Relaxed point defects in MnNi15Zn4 (P4/mmm)

Each is one defect in a periodic cell, named by the atoms that it adds and removes. Nearby atoms may have rearranged, and its site needn't be the most stable one. Unless it was free, the lattice is the bulk crystal's, which may come from another functional.

One interstitial Be atom (BeMn5Ni75Zn20, net moment 52.6 μB), relaxed in r2SCAN with the lattice free:
101
Lattice="7.1061 -3.5531 0 10.6592 3.5531 0 21.3184 7.1061 17.6352" pbc="T T T"
Ni 5.327 -1.776 0.024
Ni 8.885 -1.777 0.012
Mn 3.558 -0.004 0.022
Mn 7.106 0.002 0.022
Mn 10.664 0.002 0.022
Mn 14.215 -0.001 0.021
Ni 5.337 1.774 0.024
Ni 8.887 1.78 0.024
Ni 12.437 1.771 0.024
Mn 10.659 3.55 0.022
Ni 10.66 -1.778 1.775
Ni 5.332 -0.001 1.78
Ni 8.886 -0.002 1.775
Ni 12.438 -0.003 1.78
Ni 15.991 0.002 1.78
Ni 7.111 1.776 1.78
Ni 10.662 1.776 1.78
Ni 14.212 1.776 1.78
Ni 17.769 1.776 1.775
Ni 12.437 3.554 1.775
Zn 10.66 -0.004 3.537
Zn 14.215 -0.001 3.536
Zn 17.769 0.002 3.537
Ni 5.331 1.773 3.521
Ni 8.888 1.775 3.521
Ni 12.435 1.776 3.521
Ni 15.992 1.779 3.521
Ni 19.544 1.776 3.521
Zn 14.212 3.553 3.537
Zn 17.771 3.551 3.537
Ni 12.438 -0.005 5.273
Ni 15.991 0.004 5.273
Ni 7.113 1.776 5.273
Ni 10.662 1.776 5.273
Ni 14.21 1.775 5.273
Ni 17.77 1.777 5.28
Ni 21.319 1.775 5.28
Ni 12.437 3.554 5.28
Ni 15.991 3.552 5.273
Ni 19.545 3.55 5.28
Zn 14.215 -0.001 7.025
Ni 12.436 1.767 7.021
Ni 15.983 1.778 7.021
Ni 19.544 1.776 7.04
Zn 10.658 3.549 7.023
Zn 14.218 3.549 7.023
Zn 17.765 3.555 7.023
Zn 21.324 3.555 7.023
Ni 15.999 5.327 7.021
Ni 19.546 5.337 7.021
Ni 14.213 1.775 8.78
Ni 17.733 1.775 8.757
Ni 21.355 1.777 8.757
Ni 12.439 3.518 8.757
Ni 15.991 3.552 8.788
Ni 19.543 3.586 8.757
Ni 23.098 3.55 8.78
Ni 26.65 3.554 8.78
Ni 17.769 5.329 8.78
Ni 21.321 5.329 8.788
Ni 19.544 1.776 10.343
Zn 24.874 3.552 10.546
Ni 16.018 5.334 10.528
Ni 23.102 5.302 10.528
Ni 26.623 5.323 10.528
Ni 19.539 5.356 10.528
Zn 17.774 3.542 10.563
Zn 21.31 3.546 10.563
Zn 14.209 3.563 10.563
Zn 28.437 3.558 10.563
Ni 21.526 1.797 12.338
Ni 26.622 3.501 12.337
Ni 23.126 3.603 12.337
Ni 19.522 3.757 12.338
Ni 21.321 5.329 12.337
Ni 24.925 5.3 12.337
Ni 28.222 5.307 12.338
Be 30.203 5.329 12.324
Ni 17.717 5.357 12.337
Ni 23.119 6.9 12.338
Ni 26.65 7.105 12.337
Zn 21.312 3.547 14.1
Zn 24.874 3.552 14.119
Zn 21.33 7.11 14.1
Zn 24.869 7.114 14.1
Zn 28.432 7.096 14.1
Ni 23.102 5.303 14.154
Ni 26.624 5.324 14.154
Ni 19.54 5.355 14.154
Ni 26.676 8.886 14.154
Ni 30.203 5.329 14.31
Ni 26.65 3.556 15.895
Ni 24.87 5.329 15.895
Ni 28.401 5.328 15.912
Ni 32.005 5.329 15.912
Ni 23.098 7.08 15.912
Ni 26.65 7.105 15.888
Ni 30.203 7.131 15.912
Ni 33.757 7.102 15.895
Ni 28.43 8.882 15.895
Ni 31.98 8.882 15.888
